Relaxed surfaces of LaMg4Pd2 (P42/mnm)

Miller indices refer to the conventional cell with roughly a = 8.2 Å, c = 4.6 Å. A slab's termination, or an adsorbate's site, needn't be the most stable one. Unless it was free, the lattice is the bulk crystal's, which may come from another functional.

A (100) slab (8 La, 32 Mg and 16 Pd atoms), relaxed in r2SCAN:
56
Lattice="4.5251 0 0 0 16.2551 0 0 0 31.8951" pbc="T T F"
La 0 0.097 8.277
Mg 2.263 5.172 8.571
Mg 2.263 13.325 8.657
Mg 0 11.478 9.048
Mg 0 3.359 9.12
Pd 2.263 1.831 9.61
Pd 2.263 10.342 9.919
Pd 0 14.097 9.941
Pd 0 5.861 10.02
Mg 2.263 7.542 10.287
Mg 2.263 15.535 10.649
Mg 0 9.47 11.129
Mg 0 1.425 11.296
La 2.263 4.227 11.785
La 2.263 12.203 11.959
Mg 0 6.842 12.55
Mg 0 14.966 12.591
Mg 2.263 8.813 13.108
Mg 2.263 0.723 13.263
Pd 0 10.271 13.775
Pd 0 2.146 13.862
Pd 2.263 14.364 14.04
Pd 2.263 6.219 14.069
Mg 0 4.78 14.626
Mg 0 12.904 14.638
Mg 2.263 2.785 15.228
Mg 2.263 10.848 15.239
La 0 8.134 15.902
La 0 16.248 15.993
Mg 2.263 5.342 16.667
Mg 2.263 13.535 16.656
Mg 0 3.347 17.27
Mg 0 11.479 17.257
Pd 2.263 1.909 17.826
Pd 2.263 10.019 17.855
Pd 0 5.981 18.033
Pd 0 14.111 18.12
Mg 2.263 7.404 18.632
Mg 2.263 15.57 18.787
Mg 0 1.286 19.345
Mg 0 9.416 19.304
La 2.263 12.18 19.936
La 2.263 3.901 20.11
Mg 0 6.703 20.599
Mg 0 14.913 20.766
Mg 2.263 8.848 21.247
Mg 2.263 0.585 21.608
Pd 0 2.267 21.875
Pd 0 10.286 21.954
Pd 2.263 14.041 21.976
Pd 2.263 6.297 22.285
Mg 0 4.768 22.775
Mg 0 12.905 22.847
Mg 2.263 11.058 23.238
Mg 2.263 2.956 23.324
La 0 8.031 23.618

A (100) slab with CO added as an adsorbate (1 C, 16 La, 64 Mg, 1 O and 32 Pd atoms), relaxed in r2SCAN with the first 58 atoms held:
114
Lattice="9.0502 0 0 0 16.2551 0 0 0 31.8951" pbc="T T F"
La 0 0.097 7.027
La 4.525 0.097 7.027
Mg 2.263 5.172 7.321
Mg 6.788 5.172 7.321
Mg 2.263 13.325 7.407
Mg 6.788 13.325 7.407
Mg 0 11.478 7.798
Mg 4.525 11.478 7.798
Mg 0 3.359 7.87
Mg 4.525 3.359 7.87
Pd 2.263 1.831 8.36
Pd 6.788 1.831 8.36
Pd 2.263 10.342 8.669
Pd 6.788 10.342 8.669
Pd 0 14.097 8.691
Pd 4.525 14.097 8.691
Pd 0 5.861 8.77
Pd 4.525 5.861 8.77
Mg 2.263 7.542 9.037
Mg 6.788 7.542 9.037
Mg 2.263 15.535 9.399
Mg 6.788 15.535 9.399
Mg 0 9.47 9.879
Mg 4.525 9.47 9.879
Mg 0 1.425 10.046
Mg 4.525 1.425 10.046
La 2.263 4.227 10.535
La 6.788 4.227 10.535
La 2.263 12.203 10.709
La 6.788 12.203 10.709
Mg 0 6.842 11.3
Mg 4.525 6.842 11.3
Mg 0 14.966 11.341
Mg 4.525 14.966 11.341
Mg 2.263 8.813 11.858
Mg 6.788 8.813 11.858
Mg 2.263 0.723 12.013
Mg 6.788 0.723 12.013
Pd 0 10.271 12.525
Pd 4.525 10.271 12.525
Pd 0 2.146 12.612
Pd 4.525 2.146 12.612
Pd 2.263 6.219 12.819
Pd 6.788 6.219 12.819
Pd 2.263 14.364 12.79
Pd 6.788 14.364 12.79
Mg 0 4.78 13.376
Mg 4.525 4.78 13.376
Mg 0 12.904 13.388
Mg 4.525 12.904 13.388
Mg 2.263 2.785 13.978
Mg 6.788 2.785 13.978
Mg 2.263 10.848 13.989
Mg 6.788 10.848 13.989
La 0 8.134 14.652
La 4.525 8.134 14.652
La 0 16.248 14.743
La 4.525 16.248 14.743
Mg 6.79 5.348 15.413
Mg 2.261 5.369 15.41
Mg 2.261 13.529 15.395
Mg 6.789 13.516 15.428
Mg 0.001 3.332 16.005
Mg 4.522 3.334 16.005
Mg 0.02 11.47 16.006
Mg 4.508 11.473 16.01
Pd 2.261 1.86 16.565
Pd 6.788 1.887 16.572
Pd 2.26 9.967 16.64
Pd 6.792 10.042 16.563
Pd 4.545 5.965 16.76
Pd 9.03 5.956 16.775
Pd 0 14.095 16.878
Pd 4.528 14.1 16.869
Mg 6.774 7.444 17.346
Mg 2.264 7.312 17.523
Mg 2.263 15.542 17.497
Mg 6.789 15.552 17.56
Mg 4.544 1.282 18.098
Mg 9.03 1.281 18.096
Mg 4.562 9.405 18.055
Mg 9.008 9.396 18.059
La 6.801 12.13 18.743
La 2.263 12.195 18.671
La 2.254 3.869 18.817
La 6.774 3.932 18.835
Mg 8.882 6.679 19.346
Mg 4.643 6.698 19.364
Mg 4.54 14.901 19.507
Mg 9.036 14.916 19.518
Mg 2.26 9 19.896
Mg 2.271 0.548 20.201
Mg 6.772 8.756 20.159
Mg 6.785 0.666 20.441
Pd 2.216 6.426 20.447
Pd 0.036 2.362 20.616
Pd 4.517 2.376 20.624
Pd 4.527 10.3 20.713
Pd 9.032 10.315 20.69
Pd 2.261 14.044 20.702
Pd 6.784 14.075 20.716
Pd 6.776 6.081 21.081
Mg 4.527 12.905 21.586
Mg 9.038 12.911 21.584
Mg 4.275 4.832 21.68
Mg 0.299 4.853 21.667
Mg 6.832 3.286 22.011
Mg 6.784 11.049 22.023
Mg 2.249 11.092 21.992
Mg 2.264 2.6 22.12
La 0.229 7.948 22.481
La 4.234 7.99 22.542
C 2.102 6.447 22.622
O 3.256 5.916 23.116

A (100) slab with CO added as an adsorbate (1 C, 16 La, 64 Mg, 1 O and 32 Pd atoms), relaxed in r2SCAN with the first 58 atoms held:
114
Lattice="9.0502 0 0 0 16.2551 0 0 0 31.8951" pbc="T T F"
La 0 0.097 7.027
La 4.525 0.097 7.027
Mg 2.263 5.172 7.321
Mg 6.788 5.172 7.321
Mg 2.263 13.325 7.407
Mg 6.788 13.325 7.407
Mg 0 11.478 7.798
Mg 4.525 11.478 7.798
Mg 0 3.359 7.87
Mg 4.525 3.359 7.87
Pd 2.263 1.831 8.36
Pd 6.788 1.831 8.36
Pd 2.263 10.342 8.669
Pd 6.788 10.342 8.669
Pd 0 14.097 8.691
Pd 4.525 14.097 8.691
Pd 0 5.861 8.77
Pd 4.525 5.861 8.77
Mg 2.263 7.542 9.037
Mg 6.788 7.542 9.037
Mg 2.263 15.535 9.399
Mg 6.788 15.535 9.399
Mg 0 9.47 9.879
Mg 4.525 9.47 9.879
Mg 0 1.425 10.046
Mg 4.525 1.425 10.046
La 2.263 4.227 10.535
La 6.788 4.227 10.535
La 2.263 12.203 10.709
La 6.788 12.203 10.709
Mg 0 6.842 11.3
Mg 4.525 6.842 11.3
Mg 0 14.966 11.341
Mg 4.525 14.966 11.341
Mg 2.263 8.813 11.858
Mg 6.788 8.813 11.858
Mg 2.263 0.723 12.013
Mg 6.788 0.723 12.013
Pd 0 10.271 12.525
Pd 4.525 10.271 12.525
Pd 0 2.146 12.612
Pd 4.525 2.146 12.612
Pd 2.263 6.219 12.819
Pd 6.788 6.219 12.819
Pd 2.263 14.364 12.79
Pd 6.788 14.364 12.79
Mg 0 4.78 13.376
Mg 4.525 4.78 13.376
Mg 0 12.904 13.388
Mg 4.525 12.904 13.388
Mg 2.263 2.785 13.978
Mg 6.788 2.785 13.978
Mg 2.263 10.848 13.989
Mg 6.788 10.848 13.989
La 0 8.134 14.652
La 4.525 8.134 14.652
La 0 16.248 14.743
La 4.525 16.248 14.743
Mg 2.263 5.364 15.427
Mg 6.788 5.364 15.414
Mg 2.263 13.529 15.384
Mg 6.788 13.516 15.421
Mg 4.535 3.341 16.008
Mg 9.041 3.341 16.008
Mg 4.534 11.459 15.995
Mg 9.041 11.459 15.995
Pd 2.263 9.972 16.542
Pd 2.263 1.902 16.562
Pd 6.788 1.851 16.57
Pd 6.788 9.983 16.58
Pd 4.53 5.966 16.815
Pd 9.046 5.966 16.815
Pd 0.013 14.093 16.848
Pd 4.512 14.093 16.848
Mg 6.788 7.396 17.416
Mg 2.263 7.372 17.48
Mg 2.263 15.574 17.479
Mg 6.788 15.498 17.579
Mg 4.526 1.262 18.072
Mg 9.049 1.262 18.072
Mg 0.022 9.372 18.054
Mg 4.503 9.372 18.054
La 2.263 12.165 18.613
La 2.263 3.882 18.833
La 6.788 3.911 18.805
La 6.788 12.065 18.764
Mg 4.556 6.709 19.402
Mg 9.02 6.709 19.402
Mg 0.05 14.907 19.478
Mg 4.475 14.907 19.478
Mg 6.788 8.733 20.121
Mg 2.263 8.822 20.174
Mg 6.788 0.608 20.322
Mg 2.263 0.519 20.362
Pd 0.008 2.208 20.603
Pd 4.517 2.208 20.603
Pd 4.627 10.382 20.593
Pd 8.948 10.382 20.593
Pd 6.788 14.152 20.584
Pd 2.263 6.085 20.808
Pd 2.263 13.923 20.762
Pd 6.788 6.053 20.948
Mg 0.032 4.71 21.481
Mg 4.493 4.71 21.481
Mg 4.639 12.937 21.563
Mg 8.936 12.937 21.563
Mg 2.263 11.221 21.925
Mg 2.263 2.881 22.041
Mg 6.788 2.993 22.013
Mg 6.788 10.935 22.091
C 2.263 9.098 22.354
La 0.201 8.025 22.607
La 4.325 8.025 22.607
O 2.263 8.469 23.644

A (100) slab with CO added as an adsorbate (1 C, 16 La, 64 Mg, 1 O and 32 Pd atoms), relaxed in r2SCAN with the first 58 atoms held:
114
Lattice="9.0502 0 0 0 16.2551 0 0 0 31.8951" pbc="T T F"
La 0 0.097 7.027
La 4.525 0.097 7.027
Mg 2.263 5.172 7.321
Mg 6.788 5.172 7.321
Mg 2.263 13.325 7.407
Mg 6.788 13.325 7.407
Mg 0 11.478 7.798
Mg 4.525 11.478 7.798
Mg 0 3.359 7.87
Mg 4.525 3.359 7.87
Pd 2.263 1.831 8.36
Pd 6.788 1.831 8.36
Pd 2.263 10.342 8.669
Pd 6.788 10.342 8.669
Pd 0 14.097 8.691
Pd 4.525 14.097 8.691
Pd 0 5.861 8.77
Pd 4.525 5.861 8.77
Mg 2.263 7.542 9.037
Mg 6.788 7.542 9.037
Mg 2.263 15.535 9.399
Mg 6.788 15.535 9.399
Mg 0 9.47 9.879
Mg 4.525 9.47 9.879
Mg 0 1.425 10.046
Mg 4.525 1.425 10.046
La 2.263 4.227 10.535
La 6.788 4.227 10.535
La 2.263 12.203 10.709
La 6.788 12.203 10.709
Mg 0 6.842 11.3
Mg 4.525 6.842 11.3
Mg 0 14.966 11.341
Mg 4.525 14.966 11.341
Mg 2.263 8.813 11.858
Mg 6.788 8.813 11.858
Mg 2.263 0.723 12.013
Mg 6.788 0.723 12.013
Pd 0 10.271 12.525
Pd 4.525 10.271 12.525
Pd 0 2.146 12.612
Pd 4.525 2.146 12.612
Pd 2.263 6.219 12.819
Pd 6.788 6.219 12.819
Pd 2.263 14.364 12.79
Pd 6.788 14.364 12.79
Mg 0 4.78 13.376
Mg 4.525 4.78 13.376
Mg 0 12.904 13.388
Mg 4.525 12.904 13.388
Mg 2.263 2.785 13.978
Mg 6.788 2.785 13.978
Mg 2.263 10.848 13.989
Mg 6.788 10.848 13.989
La 0 8.134 14.652
La 4.525 8.134 14.652
La 0 16.248 14.743
La 4.525 16.248 14.743
Mg 2.268 5.361 15.418
Mg 6.785 5.357 15.423
Mg 2.263 13.52 15.426
Mg 6.791 13.531 15.398
Mg 0.004 3.35 16.012
Mg 4.523 3.349 16.012
Mg 0.014 11.477 15.999
Mg 4.519 11.483 16.007
Pd 2.262 1.886 16.582
Pd 6.789 1.902 16.568
Pd 2.263 10.002 16.587
Pd 6.793 10.003 16.576
Pd 0.005 5.979 16.799
Pd 4.524 5.982 16.814
Pd 4.537 14.116 16.851
Pd 9.039 14.1 16.863
Mg 2.262 7.398 17.415
Mg 6.79 7.384 17.437
Mg 6.79 15.572 17.512
Mg 2.257 15.537 17.552
Mg 4.537 9.374 18.005
Mg 9.045 9.386 18.024
Mg 0.002 1.288 18.085
Mg 4.522 1.278 18.082
La 6.828 12.18 18.663
La 2.276 3.944 18.833
La 6.781 3.918 18.838
La 2.269 12.101 18.779
Mg 0.001 6.731 19.389
Mg 4.519 6.753 19.407
Mg 4.541 14.916 19.49
Mg 9.028 14.937 19.504
Mg 2.235 8.841 20.034
Mg 6.787 8.804 20.094
Mg 2.269 0.614 20.341
Mg 6.775 0.578 20.346
Pd 4.54 10.332 20.544
Pd 9.041 2.244 20.616
Pd 4.53 2.274 20.606
Pd 9.023 10.374 20.584
Pd 6.774 14.009 20.736
Pd 2.257 14.11 20.694
Pd 2.261 6.103 20.883
Pd 6.787 6.135 20.867
Mg 4.547 4.785 21.529
Mg 9.029 4.753 21.494
Mg 4.462 12.88 21.521
Mg 0.039 12.924 21.552
Mg 6.783 11.13 21.902
Mg 6.784 2.945 22.041
Mg 2.264 3 22.025
Mg 2.243 10.963 22.153
La 0.186 8.097 22.565
La 4.229 8.192 22.575
C 2.042 9.123 23.379
O 3.082 9.849 23.784

A (100) slab (16 La, 64 Mg and 32 Pd atoms), relaxed in r2SCAN with the first 58 atoms held:
112
Lattice="9.0502 0 0 0 16.2551 0 0 0 31.8951" pbc="T T F"
La 0 0.097 7.027
La 4.525 0.097 7.027
Mg 2.263 5.172 7.321
Mg 6.788 5.172 7.321
Mg 2.263 13.325 7.407
Mg 6.788 13.325 7.407
Mg 0 11.478 7.798
Mg 4.525 11.478 7.798
Mg 0 3.359 7.87
Mg 4.525 3.359 7.87
Pd 2.263 1.831 8.36
Pd 6.788 1.831 8.36
Pd 2.263 10.342 8.669
Pd 6.788 10.342 8.669
Pd 0 14.097 8.691
Pd 4.525 14.097 8.691
Pd 0 5.861 8.77
Pd 4.525 5.861 8.77
Mg 2.263 7.542 9.037
Mg 6.788 7.542 9.037
Mg 2.263 15.535 9.399
Mg 6.788 15.535 9.399
Mg 0 9.47 9.879
Mg 4.525 9.47 9.879
Mg 0 1.425 10.046
Mg 4.525 1.425 10.046
La 2.263 4.227 10.535
La 6.788 4.227 10.535
La 2.263 12.203 10.709
La 6.788 12.203 10.709
Mg 0 6.842 11.3
Mg 4.525 6.842 11.3
Mg 0 14.966 11.341
Mg 4.525 14.966 11.341
Mg 2.263 8.813 11.858
Mg 6.788 8.813 11.858
Mg 2.263 0.723 12.013
Mg 6.788 0.723 12.013
Pd 0 10.271 12.525
Pd 4.525 10.271 12.525
Pd 0 2.146 12.612
Pd 4.525 2.146 12.612
Pd 2.263 6.219 12.819
Pd 6.788 6.219 12.819
Pd 2.263 14.364 12.79
Pd 6.788 14.364 12.79
Mg 0 4.78 13.376
Mg 4.525 4.78 13.376
Mg 0 12.904 13.388
Mg 4.525 12.904 13.388
Mg 2.263 2.785 13.978
Mg 6.788 2.785 13.978
Mg 2.263 10.848 13.989
Mg 6.788 10.848 13.989
La 0 8.134 14.652
La 4.525 8.134 14.652
La 0 16.248 14.743
La 4.525 16.248 14.743
Mg 2.263 5.344 15.419
Mg 6.788 5.345 15.419
Mg 2.263 13.533 15.409
Mg 6.788 13.533 15.41
Mg -0.001 3.349 16.016
Mg 4.526 3.35 16.017
Mg 0 11.487 16.007
Mg 4.525 11.487 16.007
Pd 2.263 1.91 16.581
Pd 6.788 1.907 16.58
Pd 2.263 10.027 16.612
Pd 6.788 10.026 16.614
Pd 0.001 5.982 16.788
Pd 4.525 5.984 16.787
Pd 0 14.119 16.866
Pd 4.525 14.118 16.866
Mg 2.263 7.41 17.381
Mg 6.788 7.408 17.384
Mg 2.263 15.57 17.536
Mg 6.788 15.569 17.536
Mg 0.001 1.286 18.092
Mg 4.525 1.286 18.092
Mg 0 9.424 18.054
Mg 4.525 9.423 18.054
La 2.263 12.186 18.699
La 6.788 12.188 18.7
La 2.263 3.917 18.846
La 6.788 3.911 18.854
Mg 0.001 6.715 19.348
Mg 4.525 6.715 19.347
Mg 0.001 14.921 19.514
Mg 4.524 14.921 19.514
Mg 2.263 8.88 19.991
Mg 6.788 8.884 19.987
Mg 6.788 0.601 20.347
Mg 2.263 0.603 20.353
Pd 0 2.302 20.615
Pd 4.526 2.302 20.615
Pd 0 10.328 20.702
Pd 4.526 10.328 20.702
Pd 2.263 14.059 20.72
Pd 6.788 14.065 20.722
Pd 2.264 6.324 21.042
Pd 6.788 6.331 21.036
Mg 4.532 4.797 21.525
Mg 9.045 4.797 21.525
Mg 4.527 12.937 21.604
Mg 9.049 12.937 21.605
Mg 2.263 11.096 21.977
Mg 6.788 11.091 21.979
Mg 2.263 2.988 22.054
Mg 6.788 2.97 22.061
La 4.525 8.068 22.348
La 9.049 8.069 22.349
